Relaxed structures from a DFT study of As on C's site at the antiphase boundary on (110) in SiC (F-43m)

They can include metastable forms and reference structures, such as a clean host or a free molecule. Learned potentials proposed many of the starting structures, and made any amorphous part.

A guest at one site (AsC175Si176, charge +1), relaxed in r2SCAN:
352
Lattice="6.1609 -8.7129 0 6.1609 8.7129 0 0 0 34.0665" pbc="T T T"
Si 4.609 -6.333 0.644
Si 7.712 -6.333 0.644
C 6.161 -5.242 0.605
Si 4.604 -1.951 0.618
Si 7.717 -1.951 0.618
C 3.076 -0.885 0.639
C 9.245 -0.885 0.639
Si 1.538 -1.978 0.651
Si 10.784 -1.978 0.651
C 6.161 -0.882 0.655
Si 4.624 2.379 0.656
Si 7.697 2.379 0.656
C 3.082 3.471 0.667
C 6.161 3.472 0.671
C 9.239 3.471 0.667
C 6.161 7.827 0.664
Si 6.161 -3.985 1.971
Si 6.161 -8.527 2.212
Si 3.069 -4.152 2.202
Si 9.252 -4.152 2.202
C 4.59 -3.019 2.163
C 7.731 -3.019 2.163
Si 3.105 0.169 2.187
Si 6.161 0.198 2.206
Si 9.216 0.169 2.187
C 1.571 1.247 2.166
C 10.75 1.247 2.166
C 4.626 1.287 2.197
C 7.696 1.287 2.197
Si 6.161 4.563 2.212
C 4.622 5.654 2.198
C 7.699 5.654 2.198
Si 1.542 -1.978 3.738
Si 4.623 -1.967 3.737
Si 7.698 -1.967 3.737
Si 10.779 -1.978 3.738
Si 1.785 2.203 3.733
Si 10.536 2.203 3.733
Si 4.659 2.374 3.738
Si 7.662 2.374 3.738
As 6.161 -5.237 3.796
C 3.084 -0.892 3.772
C 6.161 -0.888 3.772
C 9.237 -0.892 3.772
C 3.139 3.469 3.773
C 6.161 3.474 3.774
C 9.182 3.469 3.773
C 6.161 7.824 3.774
Si 6.161 -8.525 5.337
Si 3.069 -4.148 5.345
Si 9.252 -4.148 5.345
C 4.591 -3.02 5.289
C 7.731 -3.02 5.289
Si 6.161 0.203 5.338
C 1.573 1.243 5.294
C 10.748 1.243 5.294
C 4.625 1.284 5.259
C 7.697 1.284 5.259
Si 6.161 4.567 5.336
C 4.622 5.652 5.258
C 7.7 5.652 5.258
Si 3.106 0.171 5.361
Si 9.215 0.171 5.361
Si 6.161 -3.968 5.606
Si 4.612 -6.338 6.802
Si 7.709 -6.338 6.802
Si 1.537 -1.989 6.797
Si 4.607 -1.963 6.829
Si 7.714 -1.963 6.829
Si 10.784 -1.989 6.797
Si 4.625 2.369 6.79
Si 7.697 2.369 6.79
C 3.079 -0.895 6.95
C 6.161 -0.884 6.925
C 9.242 -0.895 6.95
C 3.084 3.467 6.918
C 6.161 3.467 6.914
C 9.237 3.467 6.918
C 6.161 7.822 6.921
C 6.161 -5.227 6.998
C 3.076 -0.191 8.419
C 6.161 -0.196 8.412
C 9.246 -0.191 8.419
C 3.079 4.156 8.406
C 6.161 4.151 8.404
C 9.242 4.156 8.406
C 6.161 8.512 8.406
C 6.161 -4.566 8.474
Si 4.62 0.897 8.547
Si 7.702 0.897 8.547
Si 4.622 5.245 8.543
Si 7.699 5.245 8.543
Si 4.623 -3.469 8.568
Si 7.698 -3.469 8.568
Si 1.535 0.896 8.551
Si 10.787 0.896 8.551
Si 6.161 -5.663 10.028
Si 3.077 -1.296 10.002
Si 6.161 -1.297 9.999
Si 9.245 -1.296 10.002
Si 3.08 3.055 9.996
Si 6.161 3.056 9.993
Si 9.242 3.055 9.996
Si 6.161 7.412 9.994
C 4.618 -2.376 10.071
C 7.704 -2.376 10.071
C 1.54 1.973 10.071
C 4.62 1.976 10.063
C 7.701 1.976 10.064
C 10.781 1.973 10.071
C 4.62 6.331 10.06
C 7.701 6.331 10.06
C 3.08 -0.203 11.545
C 6.161 -0.201 11.541
C 9.241 -0.203 11.545
C 3.08 4.154 11.539
C 6.161 4.154 11.537
C 9.242 4.154 11.539
C 6.161 8.508 11.539
C 6.161 -4.557 11.556
Si 4.62 -3.471 11.588
Si 7.702 -3.471 11.588
Si 1.541 0.881 11.586
Si 4.62 0.884 11.582
Si 7.702 0.884 11.582
Si 10.781 0.881 11.586
Si 4.621 5.24 11.58
Si 7.701 5.24 11.58
Si 6.161 -5.652 13.106
C 4.621 -2.382 13.111
C 7.701 -2.382 13.111
Si 3.08 -1.297 13.099
Si 6.161 -1.295 13.098
Si 9.241 -1.297 13.099
C 1.54 1.973 13.11
C 4.62 1.974 13.107
C 7.701 1.974 13.107
C 10.782 1.973 13.11
Si 3.08 3.06 13.096
Si 6.161 3.061 13.095
Si 9.242 3.06 13.096
C 4.62 6.329 13.106
C 7.701 6.329 13.106
Si 6.161 7.415 13.096
C 6.161 -4.56 14.639
Si 4.621 -3.472 14.647
Si 7.701 -3.472 14.647
C 3.08 -0.204 14.634
C 6.161 -0.203 14.633
C 9.241 -0.204 14.634
Si 1.54 0.884 14.645
Si 4.62 0.885 14.644
Si 7.701 0.885 14.644
Si 10.782 0.884 14.645
C 3.08 4.152 14.633
C 6.161 4.152 14.632
C 9.242 4.152 14.633
Si 4.621 5.24 14.643
Si 7.701 5.24 14.643
C 6.161 8.508 14.632
Si 6.161 -5.652 16.181
C 4.621 -2.383 16.176
C 7.701 -2.383 16.176
Si 3.08 -1.295 16.179
Si 6.161 -1.295 16.179
Si 9.241 -1.295 16.179
C 1.54 1.973 16.176
C 4.621 1.974 16.175
C 7.701 1.974 16.175
C 10.782 1.973 16.176
Si 3.08 3.061 16.178
Si 6.161 3.061 16.177
Si 9.241 3.061 16.178
C 4.621 6.329 16.174
C 7.701 6.329 16.174
Si 6.161 7.417 16.178
C 6.161 -4.561 17.719
Si 4.621 -3.472 17.713
Si 7.701 -3.472 17.713
C 3.08 -0.204 17.717
C 6.161 -0.204 17.717
C 9.241 -0.204 17.717
Si 1.54 0.884 17.712
Si 4.621 0.884 17.712
Si 7.701 0.884 17.712
Si 10.782 0.884 17.712
C 3.08 4.152 17.717
C 6.161 4.152 17.716
C 9.241 4.152 17.717
Si 4.621 5.24 17.711
Si 7.701 5.241 17.711
C 6.161 8.508 17.717
C 4.621 -2.383 19.242
C 7.701 -2.383 19.242
C 1.54 1.973 19.242
C 4.621 1.973 19.242
C 7.701 1.973 19.241
C 10.782 1.973 19.242
C 4.621 6.329 19.241
C 7.701 6.329 19.241
Si 6.161 -5.653 19.26
Si 3.08 -1.297 19.26
Si 6.161 -1.296 19.259
Si 9.241 -1.297 19.26
Si 3.08 3.06 19.259
Si 6.161 3.06 19.259
Si 9.241 3.06 19.259
Si 6.161 7.416 19.259
C 6.161 -4.559 20.808
Si 4.621 -3.473 20.772
Si 7.701 -3.473 20.772
C 3.08 -0.203 20.808
C 6.161 -0.202 20.808
C 9.241 -0.203 20.808
Si 1.54 0.883 20.772
Si 4.621 0.883 20.772
Si 7.701 0.883 20.772
Si 10.782 0.883 20.772
C 3.08 4.154 20.808
C 6.161 4.154 20.808
C 9.241 4.154 20.808
Si 4.621 5.24 20.772
Si 7.701 5.24 20.772
C 6.161 8.51 20.808
C 4.621 -2.38 22.283
C 7.701 -2.38 22.283
C 1.54 1.976 22.283
C 4.621 1.976 22.283
C 7.701 1.976 22.283
C 10.782 1.976 22.283
C 4.621 6.332 22.284
C 7.701 6.332 22.284
Si 6.161 -5.657 22.356
Si 3.08 -1.3 22.357
Si 6.161 -1.3 22.357
Si 9.241 -1.3 22.357
Si 3.08 3.056 22.357
Si 6.161 3.057 22.357
Si 9.241 3.056 22.357
Si 6.161 7.413 22.357
Si 4.621 -3.464 23.803
Si 7.701 -3.464 23.803
Si 1.54 0.893 23.803
Si 4.621 0.893 23.804
Si 7.701 0.893 23.803
Si 10.781 0.893 23.803
Si 4.621 5.249 23.804
Si 7.701 5.249 23.804
C 6.161 -4.556 23.934
C 3.08 -0.2 23.935
C 6.161 -0.199 23.935
C 9.241 -0.2 23.935
C 3.08 4.157 23.936
C 6.161 4.157 23.936
C 9.241 4.157 23.936
C 6.161 8.513 23.936
C 6.161 -5.244 25.416
C 3.08 -0.887 25.419
C 6.161 -0.887 25.419
C 9.241 -0.887 25.419
C 3.08 3.469 25.42
C 6.161 3.469 25.42
C 9.241 3.469 25.42
C 6.161 7.825 25.42
Si 4.62 -6.337 25.546
Si 7.701 -6.337 25.546
Si 1.54 -1.981 25.547
Si 4.621 -1.98 25.545
Si 7.701 -1.98 25.545
Si 10.781 -1.981 25.547
Si 4.621 2.376 25.547
Si 7.701 2.376 25.547
Si 6.161 -8.501 26.993
Si 3.08 -4.144 26.993
Si 6.161 -4.144 26.988
Si 9.241 -4.144 26.993
Si 3.08 0.213 26.992
Si 6.161 0.213 26.993
Si 9.241 0.213 26.992
Si 6.161 4.569 26.994
C 4.621 -3.063 27.069
C 7.701 -3.063 27.069
C 1.54 1.292 27.07
C 4.62 1.293 27.072
C 7.701 1.293 27.072
C 10.781 1.292 27.07
C 4.62 5.649 27.073
C 7.701 5.649 27.073
C 6.161 -5.242 28.538
C 3.08 -0.885 28.546
C 6.161 -0.884 28.546
C 9.241 -0.885 28.546
C 3.08 3.472 28.548
C 6.161 3.472 28.549
C 9.241 3.472 28.548
C 6.161 7.827 28.548
Si 4.62 -6.328 28.576
Si 7.701 -6.328 28.576
Si 1.54 -1.971 28.579
Si 4.62 -1.97 28.575
Si 7.701 -1.97 28.575
Si 10.781 -1.971 28.579
Si 4.62 2.386 28.579
Si 7.701 2.386 28.579
Si 6.161 -8.506 30.093
Si 3.08 -4.147 30.092
Si 6.161 -4.146 30.075
Si 9.241 -4.147 30.092
C 4.62 -3.06 30.109
C 7.701 -3.06 30.109
Si 3.08 0.208 30.089
Si 6.161 0.21 30.091
Si 9.241 0.208 30.089
C 1.54 1.294 30.112
C 4.62 1.296 30.116
C 7.701 1.296 30.116
C 10.781 1.294 30.112
Si 6.161 4.565 30.095
C 4.621 5.652 30.117
C 7.701 5.652 30.117
Si 4.62 -6.329 31.634
Si 7.701 -6.329 31.634
C 6.161 -5.243 31.612
Si 1.539 -1.973 31.644
Si 4.619 -1.97 31.633
Si 7.702 -1.97 31.633
Si 10.782 -1.973 31.644
C 3.079 -0.882 31.637
C 6.161 -0.882 31.639
C 9.242 -0.882 31.637
Si 4.621 2.385 31.642
Si 7.701 2.385 31.642
C 3.08 3.473 31.641
C 6.161 3.473 31.644
C 9.242 3.473 31.641
C 6.161 7.829 31.644
Si 6.161 -4.151 33.126
Si 6.161 -8.507 33.179
Si 3.079 -4.151 33.176
Si 9.243 -4.151 33.176
C 4.621 -3.063 33.172
C 7.7 -3.063 33.172
Si 3.077 0.212 33.169
Si 6.161 0.212 33.174
Si 9.244 0.212 33.169
C 1.537 1.298 33.18
C 4.619 1.297 33.186
C 7.702 1.297 33.186
C 10.784 1.298 33.18
Si 6.161 4.559 33.183
C 4.621 5.649 33.187
C 7.7 5.649 33.187

A guest at one site (AsC175Si176, charge +1), relaxed in r2SCAN:
352
Lattice="6.1609 -8.7129 0 6.1609 8.7129 0 0 0 34.0665" pbc="T T T"
Si 7.701 -6.159 0.409
C 6.13 -5.197 0.636
Si 4.645 -2.01 0.639
Si 10.757 -2.01 0.639
C 3.112 -0.93 0.642
C 3.112 3.516 0.636
C 6.129 7.783 0.642
Si 4.609 -6.333 0.652
Si 1.54 -1.993 0.663
Si 7.701 -1.983 0.658
C 6.166 -0.892 0.671
C 9.236 -0.892 0.671
Si 4.632 2.38 0.652
Si 7.701 2.382 0.662
C 6.163 3.475 0.672
C 9.24 3.475 0.672
Si 3.082 -4.155 2.222
Si 6.164 -4.144 2.223
Si 9.238 -4.144 2.222
C 4.625 -3.068 2.206
C 7.701 -3.065 2.206
Si 3.325 0.028 2.226
Si 12.077 0.027 2.226
Si 6.2 0.198 2.222
Si 9.203 0.198 2.222
As 1.54 1.297 2.203
C 4.68 1.294 2.206
C 7.701 1.3 2.206
C 10.722 1.294 2.206
Si 6.16 4.558 2.222
C 4.617 5.645 2.206
C 7.701 5.648 2.206
Si 1.54 -1.992 3.748
Si 7.701 2.384 3.748
Si 4.609 -6.331 3.758
C 6.13 -5.198 3.82
Si 4.646 -2.01 3.772
Si 7.701 -1.982 3.754
Si 10.756 -2.01 3.772
C 3.112 -0.932 3.813
C 6.166 -0.893 3.782
C 9.236 -0.893 3.782
Si 4.632 2.382 3.758
C 3.112 3.515 3.819
C 6.163 3.474 3.781
C 9.24 3.474 3.781
C 6.13 7.781 3.813
Si 7.701 -6.158 3.997
Si 3.078 -4.149 5.347
C 4.617 -3.066 5.291
C 7.701 -3.062 5.275
Si 6.165 0.207 5.342
Si 9.238 0.207 5.342
C 1.54 1.292 5.331
C 4.623 1.292 5.264
C 7.701 1.292 5.259
C 10.78 1.292 5.264
Si 6.164 4.563 5.347
C 4.625 5.647 5.291
C 7.701 5.648 5.266
Si 6.15 -8.504 5.356
Si 6.145 -4.122 5.382
Si 9.258 -4.122 5.382
Si 3.092 0.209 5.356
Si 4.618 -6.34 6.8
Si 1.54 -1.983 6.797
Si 4.618 -1.976 6.809
Si 7.701 -1.977 6.803
Si 10.785 -1.976 6.809
Si 4.623 2.373 6.8
Si 7.701 2.37 6.794
Si 7.701 -6.337 6.859
C 6.16 -5.243 6.937
C 3.079 -0.886 6.927
C 6.16 -0.885 6.922
C 9.242 -0.885 6.922
C 3.082 3.469 6.937
C 6.163 3.466 6.92
C 9.24 3.466 6.92
C 6.163 7.827 6.927
C 6.16 -4.553 8.419
C 3.08 -0.199 8.413
C 6.161 -0.199 8.408
C 9.242 -0.199 8.408
C 3.081 4.16 8.419
C 6.161 4.156 8.406
C 9.241 4.156 8.406
C 6.161 8.514 8.413
Si 4.619 -3.463 8.55
Si 4.621 0.892 8.546
Si 7.701 0.893 8.543
Si 10.781 0.892 8.546
Si 7.701 5.248 8.542
Si 4.622 5.25 8.55
Si 7.701 -3.46 8.55
Si 1.54 0.887 8.573
Si 6.16 -5.655 10.001
Si 3.08 -1.301 9.996
Si 6.161 -1.299 9.994
Si 9.242 -1.299 9.994
Si 3.081 3.058 10.001
Si 6.161 3.056 9.992
Si 9.241 3.057 9.992
Si 6.161 7.412 9.996
C 4.62 -2.381 10.065
C 7.701 -2.379 10.065
C 1.54 1.977 10.079
C 4.621 1.976 10.062
C 7.701 1.975 10.06
C 10.782 1.976 10.062
C 4.621 6.332 10.065
C 7.701 6.331 10.06
C 6.161 -4.558 11.542
C 3.08 -0.203 11.54
C 6.161 -0.202 11.538
C 9.242 -0.202 11.538
C 3.081 4.155 11.542
C 6.161 4.154 11.537
C 9.241 4.154 11.537
C 6.161 8.51 11.54
Si 4.62 -3.473 11.581
Si 7.701 -3.472 11.581
Si 1.54 0.883 11.588
Si 4.621 0.883 11.579
Si 7.701 0.884 11.577
Si 10.782 0.883 11.579
Si 4.621 5.24 11.581
Si 7.701 5.239 11.578
Si 6.161 -5.653 13.096
C 4.621 -2.383 13.106
C 7.701 -2.382 13.106
Si 3.081 -1.297 13.094
Si 6.161 -1.296 13.093
Si 9.242 -1.296 13.093
C 1.54 1.974 13.111
C 4.62 1.973 13.105
C 7.701 1.973 13.104
C 10.782 1.973 13.105
Si 3.08 3.06 13.096
Si 6.161 3.06 13.092
Si 9.241 3.06 13.092
C 4.621 6.33 13.106
C 7.701 6.329 13.105
Si 6.161 7.416 13.094
C 6.161 -4.56 14.632
Si 4.621 -3.472 14.641
Si 7.701 -3.472 14.641
C 3.08 -0.204 14.631
C 6.161 -0.204 14.63
C 9.241 -0.204 14.63
Si 1.54 0.884 14.644
Si 4.621 0.884 14.64
Si 7.701 0.884 14.64
Si 10.782 0.884 14.64
C 3.08 4.153 14.632
C 6.161 4.152 14.63
C 9.241 4.152 14.63
Si 4.621 5.241 14.641
Si 7.701 5.24 14.64
C 6.161 8.508 14.631
Si 6.161 -5.652 16.175
C 4.621 -2.383 16.173
C 7.701 -2.383 16.173
Si 3.08 -1.296 16.175
Si 6.161 -1.295 16.174
Si 9.241 -1.295 16.174
C 1.54 1.973 16.174
C 4.621 1.973 16.172
C 7.701 1.973 16.172
C 10.782 1.973 16.172
Si 3.08 3.061 16.175
Si 6.161 3.061 16.174
Si 9.241 3.061 16.174
C 4.621 6.33 16.173
C 7.701 6.33 16.172
Si 6.161 7.417 16.175
C 6.161 -4.56 17.714
Si 4.621 -3.472 17.708
Si 7.701 -3.472 17.708
C 3.08 -0.204 17.714
C 6.161 -0.204 17.714
C 9.241 -0.204 17.714
Si 1.54 0.884 17.709
Si 4.621 0.884 17.708
Si 7.701 0.884 17.708
Si 10.782 0.884 17.708
C 3.08 4.152 17.714
C 6.161 4.152 17.714
C 9.241 4.152 17.714
Si 4.621 5.241 17.708
Si 7.701 5.241 17.708
C 6.161 8.509 17.714
C 4.621 -2.383 19.239
C 7.701 -2.383 19.239
C 1.54 1.973 19.239
C 4.621 1.973 19.239
C 7.701 1.973 19.239
C 10.782 1.973 19.239
C 4.621 6.33 19.239
C 7.701 6.33 19.239
Si 6.161 -5.653 19.256
Si 3.08 -1.296 19.256
Si 6.161 -1.296 19.256
Si 9.241 -1.296 19.256
Si 3.08 3.06 19.256
Si 6.161 3.06 19.256
Si 9.241 3.06 19.256
Si 6.161 7.416 19.256
C 6.161 -4.559 20.805
Si 4.621 -3.473 20.769
Si 7.701 -3.473 20.769
C 3.08 -0.202 20.806
C 6.161 -0.202 20.806
C 9.241 -0.202 20.806
Si 1.54 0.883 20.768
Si 4.621 0.884 20.769
Si 7.701 0.884 20.769
Si 10.782 0.884 20.769
C 3.08 4.154 20.805
C 6.161 4.154 20.806
C 9.241 4.154 20.806
Si 4.621 5.24 20.769
Si 7.701 5.24 20.769
C 6.161 8.51 20.806
C 4.621 -2.38 22.281
C 7.701 -2.38 22.28
C 1.54 1.976 22.279
C 4.621 1.976 22.281
C 7.701 1.976 22.281
C 10.782 1.976 22.281
C 4.621 6.333 22.281
C 7.701 6.332 22.281
Si 6.161 -5.656 22.352
Si 3.08 -1.3 22.353
Si 6.161 -1.299 22.353
Si 9.241 -1.299 22.353
Si 3.08 3.057 22.352
Si 6.161 3.057 22.354
Si 9.241 3.057 22.354
Si 6.161 7.413 22.353
Si 4.621 -3.463 23.8
Si 7.701 -3.463 23.799
Si 1.54 0.893 23.797
Si 4.621 0.893 23.8
Si 7.701 0.893 23.801
Si 10.782 0.893 23.8
Si 4.621 5.25 23.8
Si 7.701 5.249 23.801
C 6.161 -4.555 23.931
C 3.08 -0.199 23.932
C 6.161 -0.199 23.933
C 9.241 -0.199 23.933
C 3.08 4.158 23.931
C 6.161 4.157 23.934
C 9.242 4.157 23.934
C 6.161 8.514 23.932
C 6.161 -5.242 25.415
C 3.081 -0.888 25.416
C 6.161 -0.886 25.418
C 9.241 -0.886 25.418
C 3.081 3.47 25.415
C 6.161 3.469 25.418
C 9.241 3.469 25.418
C 6.161 7.825 25.416
Si 4.621 -6.337 25.543
Si 7.701 -6.336 25.536
Si 1.54 -1.981 25.544
Si 4.621 -1.98 25.542
Si 7.701 -1.98 25.543
Si 10.781 -1.98 25.542
Si 4.621 2.376 25.543
Si 7.701 2.376 25.545
Si 6.161 -8.5 26.987
Si 3.081 -4.144 26.991
Si 6.161 -4.142 26.986
Si 9.242 -4.142 26.986
Si 3.081 0.213 26.987
Si 6.161 0.214 26.991
Si 9.241 0.214 26.991
Si 6.161 4.569 26.991
C 4.621 -3.063 27.068
C 7.701 -3.062 27.069
C 1.54 1.293 27.058
C 4.62 1.294 27.07
C 7.701 1.294 27.072
C 10.782 1.294 27.07
C 7.701 5.649 27.071
C 4.621 5.65 27.068
C 6.161 -5.239 28.54
C 3.081 -0.886 28.543
C 6.161 -0.883 28.547
C 9.242 -0.883 28.547
C 3.081 3.473 28.54
C 6.161 3.472 28.548
C 9.241 3.472 28.548
C 6.161 7.827 28.543
Si 4.621 -6.326 28.576
Si 7.701 -6.325 28.557
Si 1.54 -1.972 28.577
Si 4.621 -1.97 28.573
Si 7.701 -1.969 28.575
Si 10.782 -1.97 28.573
Si 4.621 2.387 28.576
Si 7.701 2.386 28.579
Si 6.161 -8.504 30.083
Si 3.08 -4.148 30.093
Si 6.16 -4.144 30.082
Si 9.243 -4.144 30.082
C 4.619 -3.059 30.111
C 7.701 -3.058 30.112
Si 3.081 0.209 30.083
Si 6.161 0.21 30.092
Si 9.241 0.21 30.092
C 1.54 1.293 30.081
C 4.62 1.296 30.114
C 7.701 1.296 30.117
C 10.782 1.296 30.114
Si 6.162 4.565 30.093
C 4.622 5.654 30.111
C 7.701 5.652 30.117
Si 4.619 -6.33 31.64
Si 7.701 -6.33 31.585
C 6.162 -5.241 31.628
Si 1.54 -1.973 31.643
Si 4.617 -1.966 31.633
Si 7.701 -1.967 31.638
Si 10.785 -1.966 31.633
C 3.078 -0.88 31.636
C 6.16 -0.881 31.643
C 9.243 -0.881 31.643
Si 4.623 2.383 31.64
Si 7.701 2.381 31.647
C 3.08 3.472 31.628
C 6.162 3.471 31.644
C 9.241 3.471 31.644
C 6.164 7.833 31.636
Si 6.144 -4.126 33.147
Si 9.259 -4.126 33.147
C 1.54 1.295 33.12
Si 6.15 -8.509 33.173
Si 3.078 -4.154 33.181
C 4.616 -3.061 33.164
C 7.701 -3.06 33.179
Si 3.092 0.204 33.173
Si 6.165 0.202 33.186
Si 9.238 0.202 33.186
C 4.623 1.294 33.19
C 7.701 1.294 33.194
C 10.779 1.294 33.19
Si 6.163 4.559 33.181
C 4.625 5.651 33.164
C 7.701 5.65 33.188
